Relaxed crystal structures

Ge2TaO6 (P-31m), relaxed in r2SCAN:
{"group": "P-31m", "cell": {"a": 4.865, "c": 4.446}, "sites": [["Ge", "2c", "1/3", "2/3", 0], ["Ta", "1b", 0, 0, 0.5], ["O", "6k", 0.3447, 0, 0.2316]]}

Ge2TaO6 (R-3), relaxed in r2SCAN:
{"group": "R-3", "cell": {"a": 4.933, "c": 31.311}, "sites": [["Ge", "6c", 0, 0, 0.333], ["Ge", "6c", 0, 0, 0.4614], ["Ta", "6c", 0, 0, 0.0724], ["O", "18f", 0.3469, -0.0007, 0.0324], ["O", "18f", 0.673, -0.0216, 0.1066]]}

Ge2TaO6 (C2/c), relaxed in r2SCAN:
{"group": "C2/c", "cell": {"a": 31.203, "b": 4.656, "c": 5.375, "beta": 92.55}, "sites": [["Ge", "4e", 0, 0.2013, 0.75], ["Ge", "4c", 0.25, 0.25, 0], ["Ge", "8f", 0.1749, 0.2591, 0.6819], ["Ta", "8f", 0.0915, 0.243, 0.3438], ["O", "8f", 0.2282, 0.5671, 0.2055], ["O", "8f", 0.1965, 0.9311, 0.4765], ["O", "8f", 0.1523, 0.5676, 0.8883], ["O", "8f", 0.1211, 0.9246, 0.174], ["O", "8f", 0.0758, 0.56, 0.5574], ["O", "8f", 0.0379, 0.0728, 0.4152]]}

Ge2TaO6 (P21/c), relaxed in r2SCAN:
{"group": "P2_1/c", "cell": {"a": 17.47, "b": 4.552, "c": 5.415, "beta": 122}, "sites": [["Ta", "4e", 0.0854, 0.02, 0.0429], ["Ge", "4e", 0.2612, -0.0121, 0.0347], ["Ge", "4e", 0.42, 0.0046, 0.0101], ["O", "4e", 0.034, 0.7543, 0.7041], ["O", "4e", 0.1507, 0.3116, 0.3475], ["O", "4e", 0.2076, 0.7021, 0.7194], ["O", "4e", 0.3087, 0.3065, 0.3338], ["O", "4e", 0.3721, 0.6948, 0.7087], ["O", "4e", 0.4692, 0.3092, 0.3118]]}

Ge2TaO6 (P21/c), relaxed in r2SCAN:
{"group": "P2_1/c", "cell": {"a": 31.305, "b": 4.649, "c": 5.379, "beta": 92.48}, "sites": [["Ge", "4e", 0.1385, 0.952, 0.7609], ["Ge", "4e", 0.3124, 0.0097, 0.7111], ["Ge", "4e", 0.3873, -0.0024, 0.0281], ["Ge", "4e", 0.4624, 0.0008, 0.3429], ["Ta", "4e", 0.046, 0.9873, 0.1699], ["Ta", "4e", 0.2292, 0.9927, 0.3732], ["O", "4e", 0.0172, 0.8249, 0.8479], ["O", "4e", 0.0594, 0.3136, 0.965], ["O", "4e", 0.1007, 0.8281, 0.1241], ["O", "4e", 0.1759, 0.8209, 0.4482], ["O", "4e", 0.2136, 0.3089, 0.588], ["O", "4e", 0.2589, 0.675, 0.2033], ["O", "4e", 0.2898, 0.3169, 0.918], ["O", "4e", 0.334, 0.6829, 0.5049], ["O", "4e", 0.3655, 0.3167, 0.2349], ["O", "4e", 0.4096, 0.683, 0.8214], ["O", "4e", 0.4401, 0.3184, 0.55], ["O", "4e", 0.4847, 0.6825, 0.1354]]}

Ge2TaO6 (C2), relaxed in r2SCAN:
{"group": "C2", "cell": {"a": 69.453, "b": 4.918, "c": 5.583, "beta": 92.4}, "sites": [["Ge", "2a", 0, 0.186, 0], ["Ge", "2b", 0, 0.8249, 0.5], ["Ge", "4c", 0.1276, 0.7934, 0.657], ["Ge", "4c", 0.1271, 0.3152, 0.3215], ["Ge", "4c", 0.1529, 0.9533, 0.9357], ["Ge", "4c", 0.1837, 0.2971, 0.6312], ["Ge", "4c", 0.1885, 0.7978, 0.2926], ["Ge", "4c", 0.2183, 0.4751, 0.9764], ["Ge", "4c", 0.2469, 0.8133, 0.667], ["Ta", "4c", 0.0407, 0.2543, 0.4352], ["Ta", "4c", 0.0407, 0.7571, 0.9357], ["Ta", "4c", 0.0798, 0.2557, 0.1067], ["Ta", "4c", 0.0796, 0.7554, 0.6077], ["O", "4c", 0.0165, 0.0893, 0.3611], ["O", "4c", 0.0165, 0.9218, 0.861], ["O", "4c", 0.0346, 0.5497, 0.1998], ["O", "4c", 0.0346, 0.4616, 0.6995], ["O", "4c", 0.0523, 0.0709, 0.1196], ["O", "4c", 0.0523, 0.9397, 0.6185], ["O", "4c", 0.0685, 0.4373, 0.4277], ["O", "4c", 0.0683, 0.5728, 0.9271], ["O", "4c", 0.0851, 0.951, 0.3384], ["O", "4c", 0.0847, 0.0591, 0.8386], ["O", "4c", 0.1053, 0.385, 0.1663], ["O", "4c", 0.1052, 0.6347, 0.69], ["O", "4c", 0.1215, 0.1267, 0.5706], ["O", "4c", 0.137, 0.6291, 0.407], ["O", "4c", 0.145, 0.1766, 0.1542], ["O", "4c", 0.1616, 0.1774, 0.7169], ["O", "4c", 0.1715, 0.7484, 0.0552], ["O", "4c", 0.1812, 0.6397, 0.5545], ["O", "4c", 0.191, 0.1399, 0.3689], ["O", "4c", 0.2005, 0.2512, 0.8686], ["O", "4c", 0.2108, 0.6791, 0.2109], ["O", "4c", 0.2246, 0.6852, 0.7402], ["O", "4c", 0.2372, 0.2713, 0.0855], ["O", "4c", 0.244, 0.1525, 0.584]]}

Ge2TaO6 (P21/c), relaxed in r2SCAN:
{"group": "P2_1/c", "cell": {"a": 32.114, "b": 4.627, "c": 5.378, "beta": 90.17}, "sites": [["Ge", "4e", 0.2339, 0.0094, 0.3379], ["Ge", "4e", 0.3069, -0.0007, 0.6381], ["Ge", "4e", 0.3801, -0.0057, 0.9359], ["Ge", "4e", 0.454, 0.0132, 0.2556], ["Ta", "4e", 0.0448, 0.9868, 0.1616], ["Ta", "4e", 0.1529, 0.9935, 1.0207], ["O", "4e", 0.017, 0.8297, 0.8413], ["O", "4e", 0.0561, 0.3219, 0.9567], ["O", "4e", 0.0993, 0.8376, 0.1033], ["O", "4e", 0.1392, 0.3232, 0.2309], ["O", "4e", 0.1815, 0.6723, 0.8449], ["O", "4e", 0.2121, 0.3194, 0.548], ["O", "4e", 0.2549, 0.6822, 0.1274], ["O", "4e", 0.2857, 0.3159, 0.8494], ["O", "4e", 0.3285, 0.6857, 0.4253], ["O", "4e", 0.3587, 0.3159, 0.1496], ["O", "4e", 0.4024, 0.6914, 0.7188], ["O", "4e", 0.4324, 0.3257, 0.4478]]}

Ge2TaO6 (Pc), relaxed in r2SCAN:
{"group": "Pc", "cell": {"a": 33.93, "b": 5.182, "c": 5.905, "beta": 89.54}, "sites": [["Ge", "2a", 0.2339, -0.2088, 0.3379], ["Ge", "2a", 0.3156, -0.0858, 0.7425], ["Ge", "2a", 0.3935, -0.293, 1.0082], ["Ge", "2a", 0.471, -0.1923, 0.3354], ["Ge", "2a", 0.5805, -0.0985, 0.6953], ["Ge", "2a", 0.6388, 1.256, 0.7419], ["Ge", "2a", 0.7279, -0.269, 0.1216], ["Ge", "2a", 0.7966, 1.3811, 0.4793], ["Ta", "2a", 0.0528, 0.9155, 0.1775], ["Ta", "2a", 0.1586, 0.9347, 0.0602], ["Ta", "2a", 0.9691, -0.0728, 0.9346], ["Ta", "2a", 0.8679, 0.1107, 1.199], ["O", "2a", -0.0364, 0.7817, 0.6327], ["O", "2a", -0.0108, 0.2068, 0.7297], ["O", "2a", 0.0284, 0.8045, -0.1101], ["O", "2a", 0.0601, 0.2123, -0.0043], ["O", "2a", 0.1504, 0.7846, 0.7585], ["O", "2a", 0.1044, 0.1892, 0.6169], ["O", "2a", 0.2196, 0.9231, 0.0382], ["O", "2a", 0.1747, 0.2375, 0.8402], ["O", "2a", 0.3506, 1.0562, 0.4959], ["O", "2a", 0.3278, 0.427, 0.1984], ["O", "2a", 0.3702, 0.5264, 0.7415], ["O", "2a", 0.4708, 0.6106, 0.5956], ["O", "2a", 0.4967, 0.6139, 0.118], ["O", "2a", 0.5378, 0.0066, 0.8772], ["O", "2a", 0.5531, 0.7468, 0.4697], ["O", "2a", 0.6065, 0.41, 0.3189], ["O", "2a", 0.6428, 0.6971, 0.9225], ["O", "2a", 0.7259, 0.3646, 0.0781], ["O", "2a", 0.8968, 0.3705, 0.0358], ["O", "2a", 0.9105, 0.8923, -0.0544], ["O", "2a", 0.8676, 0.2735, 0.8802], ["O", "2a", 0.8371, 0.8691, 1.0027], ["O", "2a", 0.8187, 0.3872, 0.1908], ["O", "2a", 0.7559, 0.7051, 0.4066]]}

Ge2TaO6 (Pc), relaxed in r2SCAN:
{"group": "Pc", "cell": {"a": 32.096, "b": 4.624, "c": 5.381, "beta": 90.31}, "sites": [["Ge", "2a", 0.2339, 0.7601, 0.3379], ["Ge", "2a", 0.3069, 0.7478, 0.6387], ["Ge", "2a", 0.3803, 0.751, 0.9369], ["Ge", "2a", 0.4536, 0.7497, 0.2344], ["Ge", "2a", 0.527, 0.7518, 0.5323], ["Ge", "2a", 0.6002, 0.7438, 0.8304], ["Ge", "2a", 0.6741, 0.7631, 0.1509], ["Ge", "2a", 0.7639, 0.7256, 0.6288], ["Ta", "2a", 0.0446, 0.737, 0.1584], ["Ta", "2a", 0.1528, 0.7433, 0.0196], ["Ta", "2a", 0.9551, 0.7628, 0.834], ["Ta", "2a", 0.8462, 0.76, 0.9563], ["O", "2a", 0.0169, 0.5794, 0.8378], ["O", "2a", 0.056, 0.0718, 0.9534], ["O", "2a", 0.0993, 0.5874, 0.1009], ["O", "2a", 0.1392, 0.0729, 0.2298], ["O", "2a", 0.1815, 0.4224, 0.8438], ["O", "2a", 0.2121, 0.0691, 0.5476], ["O", "2a", 0.255, 0.4328, 0.1274], ["O", "2a", 0.2857, 0.0664, 0.85], ["O", "2a", 0.3288, 0.4339, 0.4267], ["O", "2a", 0.3585, 0.0674, 0.1491], ["O", "2a", 0.4022, 0.4338, 0.7238], ["O", "2a", 0.4318, 0.066, 0.4472], ["O", "2a", 0.4756, 0.4338, 0.0211], ["O", "2a", 0.5051, 0.0652, 0.745], ["O", "2a", 0.5487, 0.4362, 0.3181], ["O", "2a", 0.5787, 0.064, 0.0445], ["O", "2a", 0.6227, 0.4425, 0.6127], ["O", "2a", 0.6526, 0.075, 0.3433], ["O", "2a", 0.983, 0.9205, 0.1544], ["O", "2a", 0.9437, 0.4279, 0.0385], ["O", "2a", 0.9006, 0.9115, 0.8912], ["O", "2a", 0.8585, 0.4271, 0.7502], ["O", "2a", 0.8182, 0.0779, 0.1354], ["O", "2a", 0.7851, 0.4191, 0.4384]]}

Ge4O7 (P21/c), relaxed in r2SCAN:
{"group": "P2_1/c", "cell": {"a": 19.868, "b": 4.439, "c": 5.28, "beta": 96.03}, "sites": [["Ge", "4e", 0.0607, -0.0003, 0.1727], ["Ge", "4e", 0.1821, 0.0007, 0.5181], ["Ge", "4e", 0.3032, 0.9968, 0.8651], ["Ge", "4e", 0.4258, 0.004, 0.2295], ["O", "4e", 0.0237, 0.3075, 0.3726], ["O", "4e", 0.0977, 0.6923, 0.9728], ["O", "4e", 0.1451, 0.3072, 0.7181], ["O", "4e", 0.2188, 0.6934, 0.3178], ["O", "4e", 0.2668, 0.3063, 0.0648], ["O", "4e", 0.3404, 0.6983, 0.6613], ["O", "4e", 0.3895, 0.3182, 0.4124]]}
